Relaxed structures from a DFT study of interstitial H near the interface of amorphous Al2O3 on amorphous In3GaZn2O8

They can include metastable forms and reference structures, such as a clean host or a free molecule. Learned potentials proposed many of the starting structures, and made any amorphous part.

A periodic cell (Al52Ga10HIn30O158Zn20, net moment 1 μB), relaxed in r2SCAN:
271
Lattice="11 0 0 0 11 0 0 0 26.1985" pbc="T T T"
O 7.542 9.486 0.24
O 0.319 10.063 0.204
In 8.206 3.54 0.425
O 5.507 7.163 0.57
In 2.541 3.752 0.66
Zn 3.591 0.346 0.787
Zn 6.971 0.255 0.844
O 9.208 5.205 0.988
Ga 5.71 5.284 1.046
In 3.446 7.465 1.108
In 9.39 9.104 1.093
O 5.969 3.207 1.155
O 1.299 7.733 1.15
O 3.837 5.229 1.414
In 0.083 6.022 1.44
O 9.157 2.253 1.715
Zn 0.026 2.427 1.652
O 3.258 9.677 1.735
O 3.275 2.045 1.909
Zn 1.324 9.717 1.968
O 1.015 3.994 2.268
O 5.841 0.126 2.421
O 9.439 7.492 2.414
O 0.845 0.79 2.562
O 8.838 10.538 2.557
O 6.515 5.655 2.735
Zn 8.448 5.736 2.716
In 5.316 2.129 2.804
O 3.922 7.269 3.163
Zn 4.118 5.206 3.425
Ga 10.304 0.093 3.524
Ga 2.325 1.538 3.472
Zn 8.855 2.74 3.549
O 0.561 6.516 3.62
O 0.225 9.44 3.631
In 4.272 9.461 3.575
O 7.147 1.976 3.943
O 9.43 4.521 4.011
Ga 10.184 7.736 4.132
O 4.7 3.542 4.205
O 6.152 8.926 4.181
In 7.251 10.708 4.153
O 3.555 0.386 4.266
In 0.635 4.44 4.331
Zn 2.303 7.13 4.307
O 10.035 1.517 4.609
In 6.409 6.896 4.577
O 2.64 5.296 4.821
O 1.76 2.583 4.878
O 8.534 7.137 5.019
O 2.945 8.728 5.223
Zn 1.172 9.491 5.374
In 6.31 2.887 5.636
O 8.849 10.168 5.558
O 6.839 5.002 5.68
O 10.845 8.1 5.91
Zn 4.303 0.503 6.049
O 6.339 0.489 5.992
In 8.945 5.011 6.067
In 3.147 3.896 6.182
O 0.09 4.838 6.327
O 5.158 6.954 6.28
In 9.141 1.047 6.475
Zn 1.181 1.578 6.508
O 4.512 2.375 6.612
O 8.139 2.963 6.751
In 8.868 8.423 6.853
O 1.221 10.65 6.862
Zn 0.379 6.567 7.085
In 3.87 8.266 7.136
Zn 5.857 5.495 7.32
O 10.628 1.896 7.549
O 4.288 10.32 7.636
O 2.111 2.849 7.714
O 9.353 6.448 7.668
O 1.772 7.764 7.885
O 7.158 8.766 8.007
In 6.414 10.774 8.018
O 4.167 4.72 8.069
Ga 0.915 9.474 8.214
O 8.335 0.572 8.396
In 3.98 2.557 8.692
O 10.16 9.18 8.82
O 5.926 1.713 8.932
In 7.772 2.779 8.851
O 6.826 4.831 8.922
In 0.366 3.035 9.06
Zn 8.634 5.613 9.261
O 4.352 8.04 9.254
O 9.447 3.865 9.703
Zn 2.296 7.515 9.824
O 1.786 9.681 9.843
In 6.552 8.148 9.912
In 3.913 10.141 9.86
O 3.196 1.125 10.024
In 4.828 5.216 10.038
In 9.241 0.064 10.183
O 6.039 10.188 10.28
O 1.802 3.72 10.379
Ga 10.162 8.059 10.359
O 10.783 1.405 10.452
O 8.512 7.195 10.451
O 0.549 6.925 10.641
Zn 1.412 0.438 10.661
O 4.614 3.269 10.722
O 7.943 1.695 10.903
Zn 5.963 1.761 10.943
O 3.215 6.299 11.067
O 6.022 6.479 11.187
Ga 2.968 2.687 11.518
O 9.86 9.504 11.57
In 9.306 2.947 11.814
In 1.445 5.305 11.809
O 3.723 9.506 11.982
Zn 7.878 6.381 12.172
O 2.071 1.23 12.331
In 4.49 7.473 12.304
O 10.816 4.104 12.467
Zn 5.601 10.326 12.505
O 7.968 4.505 12.632
O 5.289 1.185 12.651
O 6.276 8.555 12.695
O 2.828 4.001 12.819
Ga 9.938 8.926 13.332
O 10.014 1.45 13.36
Ga 0.836 1.415 13.629
O 8.718 7.511 13.596
In 2.485 9.504 13.645
O 0.645 8.388 13.794
O 3.416 7.573 14.019
O 1.057 5.664 14.076
Ga 5.866 1.869 14.224
O 5.535 3.739 14.171
Al 7.267 4.134 14.176
Al 0.08 4.24 14.171
Zn 3.744 4.392 14.35
O 7.641 2.423 14.571
In 7.146 8.601 14.57
O 6.39 10.562 14.635
O 1.323 10.95 14.627
O 1.007 2.864 14.754
O 9.394 9.914 14.851
Al 0.799 7.089 14.993
In 9.14 1.099 15.243
O 9.738 4.513 15.285
O 7.261 5.585 15.277
O 3.104 9.411 15.746
O 4.056 5.754 15.844
Al 3.67 7.659 15.838
Al 8.922 6.004 15.882
O 10.24 7.232 15.904
O 5.652 7.654 15.908
O 5.199 1.516 15.978
Al 6.133 0.035 16.288
O 3.037 3.511 16.311
Al 5.766 5.827 16.331
O 1.969 6.922 16.28
Al 9.783 8.935 16.323
Al 1.833 10.511 16.302
Al 1.308 2.641 16.503
O 8.089 8.4 16.627
O 10.378 2.15 16.707
Al 2.461 5.224 16.693
O 7.804 0.401 16.816
O 2.043 1.129 16.951
Al 4.54 2.827 16.992
O 0.293 9.711 16.966
Al 10.042 3.863 17.094
O 0.788 4.36 17.065
O 5.732 4.151 17.161
O 5.515 9.801 17.364
O 8.777 5.094 17.472
Al 6.527 8.231 17.49
O 3.924 7.754 17.881
O 6.583 6.371 17.951
Al 7.171 4.503 18.141
O 7.729 2.785 18.262
O 2.601 10.237 18.259
Al 7.797 1.049 18.43
Al 4.117 9.415 18.358
O 4.172 2.042 18.516
O 2.683 5.319 18.46
Al 0.849 9.61 18.701
Al 2.492 1.124 18.779
O 1.386 2.63 18.847
H 8.615 2.982 18.753
O 9.945 3.436 19.048
Al 2.774 6.989 18.966
Al 1.3 4.413 19.142
O 1.333 7.957 19.135
O 6.345 0.472 19.202
O 6.811 8.521 19.253
O 10.178 9.079 19.308
O 9.281 0.823 19.358
O 0.063 5.662 19.422
O 0.779 0.254 19.523
Al 10.812 1.876 19.477
Al 7.204 6.8 19.709
O 7.462 4.805 19.892
Al 9.427 5.015 19.931
O 8.948 6.789 19.948
Al 10.687 7.395 19.874
Al 5.025 1.53 20.03
O 4.504 9.356 20.163
Al 6.326 9.95 20.348
Al 9.448 10.312 20.289
O 3.293 0.883 20.463
O 3.406 6.803 20.601
O 1.871 4.332 20.934
O 5.903 6.41 20.883
O 5.896 2.835 20.981
O 7.936 10.207 21.087
O 0.372 1.951 21.238
Al 6.105 4.647 21.339
Al 4.806 7.77 21.349
O 5.522 0.37 21.438
Al 0.918 0.236 21.453
O 1.998 9.824 21.508
Al 3.734 10.448 21.531
O 9.824 4.628 21.612
O 0.137 7.403 21.595
Al 2.941 5.528 21.715
O 10.381 10.439 21.744
O 6.15 8.795 21.986
Al 1.321 3.107 22.096
O 4.349 4.574 22.229
Al 6.484 1.68 22.333
Al 1.652 8.18 22.39
Al 0.082 5.77 22.538
O 3.584 8.367 22.583
O 8.142 2.308 22.698
Al 7.521 9.6 22.695
O 7.154 4.873 22.831
O 1.862 6.336 22.845
O 2.714 2.431 23.01
Al 8.792 4.123 22.979
O 0.599 4.071 23.339
O 3.922 10.926 23.326
O 0.98 0.446 23.407
Al 10.422 10.035 23.443
Al 4.106 3.391 23.527
O 8.952 8.923 23.482
O 6.99 0.102 23.581
O 5.547 2.381 23.701
O 9.751 5.904 23.736
Al 2.599 0.882 23.897
O 0.701 8.822 23.852
O 4.964 6.499 23.966
Al 6.488 5.787 24.223
Al 4.094 7.953 24.216
Al 8.534 1.554 24.284
Al 9.192 7.392 24.425
Al 5.368 10.835 24.369
O 9.807 0.35 24.579
O 9.31 3.377 24.603
O 7.493 7.134 24.835
O 5.343 9.125 24.822
Al 0.037 3.855 24.984
O 3.962 3.394 25.301
O 2.766 8.056 25.342
Al 0.489 0.616 25.404
O 2.301 0.625 25.569
Al 5.646 2.595 25.608
O 6.517 4.62 25.555
Al 0.97 8.408 25.625
O 7.428 1.803 25.66
O 5.147 0.785 25.847
O 10.219 7.769 25.793
Al 6.503 8.235 25.834
O 0.416 2.341 25.876
O 0.987 4.968 25.964

A periodic cell (Al52Ga10HIn30O158Zn20, charge -1), relaxed in r2SCAN:
271
Lattice="11 0 0 0 11 0 0 0 26.1985" pbc="T T T"
O 7.559 9.483 0.192
O 0.368 10.083 0.162
In 8.148 3.542 0.518
O 5.518 7.171 0.574
In 2.583 3.739 0.656
Zn 7.004 0.24 0.845
Zn 3.611 0.356 0.782
O 9.258 5.184 0.923
Ga 5.716 5.303 1.041
O 5.985 3.158 1.123
In 3.438 7.472 1.088
O 1.287 7.734 1.119
In 9.397 9.097 1.104
O 3.854 5.227 1.399
In 0.127 5.992 1.45
Zn 0.023 2.413 1.642
O 9.15 2.228 1.72
O 3.265 9.674 1.701
O 3.279 2.039 1.899
Zn 1.33 9.728 1.958
O 1.027 3.976 2.244
O 5.848 0.118 2.386
O 9.455 7.468 2.394
O 8.837 10.538 2.535
O 0.843 0.782 2.553
O 6.559 5.623 2.699
Zn 8.488 5.724 2.687
In 5.32 2.111 2.803
O 3.906 7.26 3.138
Zn 4.123 5.205 3.431
Ga 10.299 0.073 3.536
Ga 2.326 1.527 3.473
Zn 8.86 2.717 3.571
O 0.573 6.495 3.602
O 0.225 9.424 3.612
In 4.269 9.441 3.566
O 7.149 1.954 3.942
O 9.443 4.506 3.986
Ga 10.196 7.714 4.126
O 6.163 8.901 4.133
O 3.576 0.381 4.243
O 4.721 3.54 4.181
In 7.244 10.691 4.16
In 0.646 4.416 4.324
Zn 2.306 7.118 4.319
O 10.05 1.507 4.611
In 6.433 6.876 4.571
O 2.643 5.28 4.813
O 1.768 2.572 4.882
O 8.552 7.123 5.008
O 2.945 8.724 5.215
Zn 1.171 9.487 5.371
O 8.867 10.16 5.536
In 6.302 2.876 5.636
O 6.852 4.99 5.672
O 10.861 8.08 5.896
Zn 4.297 0.488 6.048
O 6.332 0.47 5.992
In 8.955 4.987 6.064
In 3.131 3.911 6.218
O 0.099 4.828 6.31
O 5.149 6.928 6.254
In 9.15 1.032 6.483
Zn 1.182 1.579 6.526
O 4.495 2.367 6.602
O 8.132 2.946 6.747
In 8.883 8.412 6.852
O 1.189 10.645 6.863
Zn 0.381 6.55 7.09
In 3.869 8.238 7.134
Zn 5.865 5.489 7.316
O 10.618 1.935 7.539
O 4.284 10.297 7.631
O 2.106 2.844 7.743
O 9.358 6.426 7.662
O 1.771 7.744 7.892
O 7.154 8.75 7.982
In 6.414 10.762 8.025
O 4.167 4.71 8.066
Ga 0.909 9.456 8.215
O 8.34 0.559 8.402
In 3.986 2.536 8.696
O 10.153 9.141 8.8
O 5.929 1.701 8.942
In 7.774 2.772 8.855
O 6.818 4.827 8.923
In 0.357 3.025 9.093
O 4.356 7.998 9.246
Zn 8.634 5.597 9.26
O 9.436 3.855 9.735
Zn 2.264 7.487 9.839
O 1.775 9.66 9.844
In 3.901 10.11 9.841
In 6.546 8.113 9.884
O 3.206 1.1 10.017
In 4.805 5.229 10.037
In 9.232 0.06 10.204
O 6.031 10.152 10.275
O 10.792 1.381 10.445
O 1.778 3.727 10.422
O 8.498 7.175 10.45
Ga 10.148 8.037 10.352
Zn 1.428 0.431 10.663
O 4.601 3.273 10.722
O 0.526 6.898 10.668
O 7.934 1.691 10.913
Zn 5.956 1.787 10.961
O 3.189 6.289 11.085
O 6.012 6.473 11.207
Ga 2.965 2.711 11.538
O 9.867 9.491 11.554
In 9.269 2.944 11.862
In 1.415 5.292 11.877
O 3.701 9.486 11.966
Zn 7.861 6.361 12.184
O 2.085 1.245 12.33
In 4.478 7.457 12.316
Zn 5.58 10.326 12.436
O 10.79 4.074 12.535
O 5.302 1.176 12.665
O 7.955 4.505 12.7
O 6.226 8.574 12.739
O 2.85 4.018 12.851
O 10.023 1.407 13.345
Ga 9.935 8.906 13.313
Ga 0.842 1.419 13.621
O 8.686 7.532 13.563
In 2.475 9.478 13.635
O 0.639 8.358 13.778
O 3.385 7.547 14.021
O 0.987 5.624 14.137
Ga 5.927 1.795 14.256
O 5.585 3.69 14.274
Al 7.327 4.107 14.279
Al 0 4.205 14.258
Zn 3.791 4.339 14.386
O 7.697 2.368 14.542
In 7.149 8.637 14.576
O 1.319 10.93 14.594
O 6.442 10.621 14.701
O 0.965 2.836 14.783
O 9.404 9.896 14.829
Al 0.782 7.084 15
In 9.179 1.057 15.249
O 9.611 4.41 15.353
O 7.281 5.554 15.403
O 3.103 9.4 15.745
Al 3.658 7.639 15.838
O 4.052 5.753 15.865
O 10.225 7.237 15.899
O 5.648 7.664 15.916
O 5.271 1.532 16.038
Al 8.958 5.972 15.999
O 3.032 3.512 16.297
O 1.95 6.919 16.285
Al 9.776 8.945 16.313
Al 1.838 10.52 16.267
Al 6.217 0.067 16.375
Al 5.753 5.838 16.392
Al 1.265 2.63 16.542
O 8.088 8.43 16.624
Al 2.41 5.201 16.68
O 10.438 2.035 16.773
O 7.913 0.355 16.869
O 2.094 1.129 16.899
O 0.293 9.728 16.94
Al 4.552 2.857 16.981
O 0.712 4.331 17.051
Al 9.793 3.657 17.233
O 5.705 4.189 17.27
O 5.524 9.823 17.398
Al 6.538 8.249 17.475
O 8.889 5.237 17.639
O 8.045 2.92 17.757
O 3.889 7.745 17.853
O 6.601 6.41 17.969
Al 7.259 4.471 18.108
O 2.594 10.263 18.25
Al 4.085 9.403 18.309
Al 7.926 1.291 18.355
O 2.583 5.312 18.446
O 4.185 2.053 18.494
Al 2.538 1.143 18.726
Al 0.838 9.656 18.67
O 1.456 2.609 18.803
Al 2.699 6.984 18.91
Al 1.095 4.412 19.015
O 6.46 0.649 19.143
O 10.209 3.547 19.111
O 1.325 8.035 19.142
O 6.831 8.559 19.232
O 10.143 9.145 19.273
O 9.29 0.979 19.448
O 0.052 5.815 19.392
O 0.762 0.265 19.526
Al 10.878 1.914 19.459
Al 7.199 6.834 19.687
Al 9.436 5.086 19.835
O 7.486 4.737 19.874
Al 10.656 7.482 19.87
Al 5.051 1.562 19.973
O 8.913 6.849 20.016
O 4.51 9.373 20.103
Al 6.352 10.006 20.243
Al 9.447 10.397 20.254
O 3.285 0.913 20.441
O 3.42 6.828 20.523
O 1.786 4.397 20.901
O 5.917 6.396 20.855
O 5.932 2.8 21
O 7.929 10.28 21.058
O 0.379 1.977 21.25
O 5.492 0.333 21.335
Al 6.152 4.63 21.293
Al 4.816 7.791 21.255
Al 0.942 0.263 21.423
O 2.016 9.852 21.501
Al 3.745 10.468 21.475
O 9.853 4.735 21.562
Al 2.957 5.534 21.605
O 0.162 7.484 21.579
O 10.378 10.503 21.723
H 8.828 1.8 21.858
O 6.168 8.771 21.915
Al 1.328 3.163 22.069
O 4.366 4.582 22.146
Al 6.395 1.555 22.33
Al 0.181 5.835 22.432
Al 1.686 8.222 22.358
O 3.621 8.37 22.543
O 8.196 2.02 22.559
Al 7.489 9.612 22.636
O 7.192 4.894 22.831
O 1.921 6.375 22.776
O 2.729 2.491 22.985
Al 8.93 4.585 23.036
O 0.606 4.137 23.318
O 3.927 10.966 23.288
O 1.007 0.469 23.399
O 8.937 8.983 23.439
Al 10.43 10.06 23.408
O 6.844 0.05 23.512
Al 4.139 3.444 23.49
O 5.612 2.454 23.66
O 9.802 6.043 23.669
O 0.704 8.845 23.823
Al 2.621 0.943 23.868
O 4.914 6.417 24.002
Al 6.467 5.784 24.231
Al 4.069 7.894 24.179
Al 8.692 1.694 24.319
O 9.313 3.456 24.433
Al 9.178 7.494 24.401
Al 5.318 10.762 24.378
O 9.828 0.376 24.541
O 7.485 7.149 24.783
O 5.3 9.068 24.817
Al 0.064 3.864 24.963
O 3.997 3.395 25.266
O 2.747 8.038 25.304
Al 0.524 0.62 25.371
O 2.333 0.731 25.553
O 7.48 1.845 25.581
Al 5.667 2.578 25.568
O 6.545 4.642 25.569
Al 0.967 8.426 25.603
O 5.176 0.777 25.813
O 0.306 2.33 25.831
O 10.204 7.823 25.762
Al 6.499 8.234 25.824
O 1.028 4.95 25.945

A periodic cell (Al52Ga10HIn30O158Zn20, charge +1), relaxed in r2SCAN:
271
Lattice="11 0 0 0 11 0 0 0 26.1985" pbc="T T T"
O 7.548 9.476 0.218
O 0.347 10.075 0.195
In 8.176 3.529 0.493
O 5.534 7.176 0.62
In 2.585 3.743 0.66
Zn 6.931 0.223 0.805
Zn 3.591 0.348 0.776
O 9.249 5.174 0.979
O 5.994 3.16 1.139
Ga 5.73 5.305 1.058
In 3.45 7.466 1.092
O 1.296 7.729 1.14
In 9.39 9.099 1.102
O 3.864 5.22 1.419
In 0.116 6.003 1.442
Zn 0.037 2.414 1.64
O 9.166 2.227 1.725
O 3.269 9.675 1.724
O 3.294 2.035 1.911
Zn 1.334 9.715 1.961
O 1.041 3.972 2.26
O 5.856 0.104 2.418
O 9.464 7.473 2.408
O 0.861 0.787 2.566
O 8.859 10.511 2.576
O 6.554 5.631 2.741
Zn 8.486 5.723 2.718
In 5.337 2.107 2.802
O 3.919 7.261 3.15
Zn 4.128 5.19 3.433
Ga 10.327 0.074 3.534
Ga 2.342 1.531 3.478
Zn 8.874 2.712 3.566
O 0.583 6.497 3.613
O 0.254 9.427 3.634
In 4.283 9.443 3.567
O 7.162 1.953 3.948
O 9.454 4.495 4.01
Ga 10.207 7.72 4.13
O 4.731 3.527 4.19
O 6.161 8.907 4.184
In 7.266 10.688 4.162
O 3.57 0.37 4.262
In 0.66 4.421 4.324
Zn 2.318 7.115 4.311
O 10.053 1.494 4.619
In 6.441 6.879 4.587
O 2.665 5.279 4.829
O 1.777 2.572 4.888
O 8.558 7.121 5.014
O 2.956 8.716 5.225
Zn 1.188 9.482 5.39
In 6.314 2.873 5.636
O 8.861 10.155 5.57
O 6.867 4.989 5.682
O 10.863 8.083 5.903
O 6.347 0.473 5.99
Zn 4.315 0.49 6.05
In 8.973 4.975 6.074
In 3.137 3.899 6.223
O 0.124 4.839 6.308
O 5.15 6.91 6.258
In 9.17 1.03 6.493
Zn 1.18 1.589 6.532
O 4.51 2.369 6.605
O 8.132 2.939 6.752
In 8.897 8.401 6.863
O 1.169 10.655 6.87
Zn 0.398 6.557 7.084
In 3.895 8.241 7.134
Zn 5.873 5.474 7.322
O 10.614 2.007 7.513
O 4.3 10.286 7.61
O 2.124 2.831 7.749
O 9.374 6.411 7.663
O 1.795 7.75 7.876
O 7.167 8.717 7.981
In 6.437 10.741 8.009
O 4.176 4.709 8.071
Ga 0.936 9.46 8.225
O 8.367 0.537 8.398
In 4.002 2.526 8.701
O 10.18 9.129 8.786
O 5.954 1.7 8.915
In 7.785 2.764 8.861
O 6.831 4.815 8.917
In 0.374 3.012 9.116
O 4.384 8.008 9.242
Zn 8.643 5.586 9.263
O 9.44 3.841 9.735
Zn 2.272 7.491 9.83
O 1.815 9.634 9.848
In 6.566 8.142 9.915
In 3.954 10.092 9.866
O 3.256 1.06 9.992
In 4.809 5.202 10.049
In 9.258 0.069 10.201
O 6.08 10.188 10.193
Ga 10.154 8.038 10.342
O 10.855 1.329 10.389
O 1.808 3.741 10.412
O 8.502 7.183 10.422
O 0.523 6.89 10.632
Zn 1.498 0.425 10.665
O 4.62 3.243 10.714
Zn 5.95 1.634 10.92
O 7.951 1.672 10.894
O 3.196 6.299 11.064
O 6.017 6.472 11.167
O 9.85 9.5 11.523
Ga 2.989 2.755 11.565
In 9.23 2.946 11.886
In 1.409 5.305 11.873
O 3.735 9.517 11.996
Zn 7.87 6.378 12.162
O 2.105 1.29 12.318
In 4.487 7.46 12.302
O 10.815 4.019 12.494
O 5.305 1.211 12.678
O 7.983 4.537 12.682
O 6.25 8.559 12.678
Zn 5.527 10.33 12.749
O 2.889 4.078 12.849
O 10.016 1.388 13.307
Ga 9.924 8.947 13.301
O 8.705 7.548 13.515
Ga 0.838 1.438 13.599
In 2.461 9.467 13.634
O 0.626 8.372 13.735
O 3.393 7.535 14.003
O 0.919 5.653 14.06
Ga 5.892 1.983 14.211
Al 10.966 4.215 14.224
O 5.639 3.838 14.255
Al 7.434 4.176 14.308
Zn 3.812 4.438 14.388
O 7.699 2.396 14.487
In 7.142 8.533 14.572
O 1.314 10.944 14.567
O 6.358 10.482 14.663
O 0.945 2.859 14.756
O 9.393 9.909 14.819
Al 0.757 7.095 14.964
In 9.165 1.067 15.225
O 9.533 4.428 15.274
O 7.289 5.642 15.395
O 3.079 9.398 15.719
Al 3.642 7.642 15.84
O 4.044 5.769 15.885
O 10.217 7.254 15.877
O 5.63 7.673 15.922
O 5.251 1.557 15.95
Al 8.96 5.995 16.019
O 1.929 6.908 16.237
Al 6.16 0.057 16.296
O 3.018 3.527 16.279
Al 9.764 8.959 16.308
Al 1.825 10.532 16.253
Al 5.752 5.85 16.399
Al 1.247 2.641 16.515
O 8.084 8.423 16.62
O 10.415 2.042 16.732
Al 2.387 5.206 16.682
O 7.849 0.376 16.803
O 2.081 1.143 16.875
O 0.282 9.739 16.925
Al 4.539 2.864 16.956
O 0.675 4.334 17.028
O 5.712 4.186 17.24
Al 9.774 3.641 17.257
O 5.502 9.842 17.388
Al 6.528 8.268 17.477
O 8.883 5.225 17.628
O 8.036 2.914 17.753
O 3.859 7.756 17.844
O 6.59 6.415 17.974
Al 7.249 4.465 18.115
O 2.581 10.272 18.225
Al 7.904 1.271 18.322
Al 4.072 9.412 18.313
O 2.554 5.319 18.441
O 4.191 2.044 18.462
Al 2.533 1.15 18.705
Al 0.825 9.655 18.657
O 1.439 2.608 18.79
Al 2.689 6.987 18.919
Al 1.08 4.408 19.025
O 6.456 0.646 19.15
O 10.196 3.538 19.119
O 1.313 8.037 19.141
O 6.817 8.569 19.232
O 10.13 9.138 19.26
O 9.283 0.957 19.406
O 0.036 5.809 19.404
O 0.756 0.257 19.526
Al 10.868 1.903 19.464
Al 7.188 6.843 19.69
O 7.477 4.735 19.878
Al 9.422 5.082 19.855
Al 10.645 7.481 19.874
Al 5.048 1.569 19.96
O 8.901 6.847 20.022
O 4.498 9.378 20.107
Al 6.346 10.017 20.247
Al 9.436 10.39 20.243
O 3.286 0.924 20.419
O 3.413 6.824 20.525
O 1.784 4.386 20.902
O 5.913 6.402 20.868
O 5.913 2.809 21.005
O 7.924 10.284 21.063
O 5.483 0.344 21.34
O 0.372 1.966 21.252
Al 6.144 4.637 21.303
Al 4.806 7.797 21.259
Al 0.93 0.251 21.413
O 2.023 9.858 21.52
Al 3.744 10.492 21.463
O 9.843 4.729 21.578
Al 2.948 5.532 21.611
O 0.154 7.486 21.586
O 10.369 10.492 21.718
H 8.817 1.808 21.866
O 6.153 8.783 21.928
Al 1.324 3.153 22.069
O 4.358 4.591 22.171
Al 6.382 1.569 22.329
Al 0.169 5.832 22.437
Al 1.683 8.215 22.365
O 8.187 2.035 22.566
O 3.61 8.337 22.56
Al 7.488 9.612 22.638
O 7.186 4.887 22.85
O 1.905 6.363 22.785
O 2.72 2.479 23
Al 8.925 4.567 23.054
O 0.596 4.12 23.322
O 3.923 10.959 23.29
O 0.983 0.458 23.417
Al 10.428 10.057 23.406
O 6.852 0.058 23.525
Al 4.127 3.442 23.502
O 8.933 8.979 23.451
O 5.604 2.454 23.678
O 9.8 6.027 23.69
O 0.697 8.838 23.841
Al 2.606 0.922 23.867
O 4.908 6.401 24.08
Al 6.471 5.778 24.247
Al 4.064 7.883 24.192
Al 8.661 1.661 24.319
Al 9.181 7.488 24.407
Al 5.314 10.755 24.372
O 9.304 3.437 24.469
O 9.814 0.363 24.561
O 7.49 7.144 24.802
O 5.294 9.065 24.834
Al 0.069 3.846 24.963
O 3.992 3.386 25.288
O 2.748 8.038 25.329
Al 0.513 0.607 25.374
O 2.325 0.694 25.556
O 7.466 1.832 25.6
Al 5.663 2.577 25.58
O 6.565 4.646 25.601
Al 0.965 8.419 25.612
O 5.175 0.762 25.829
O 0.334 2.322 25.847
O 10.203 7.804 25.785
Al 6.496 8.224 25.83
O 1.017 4.939 25.962
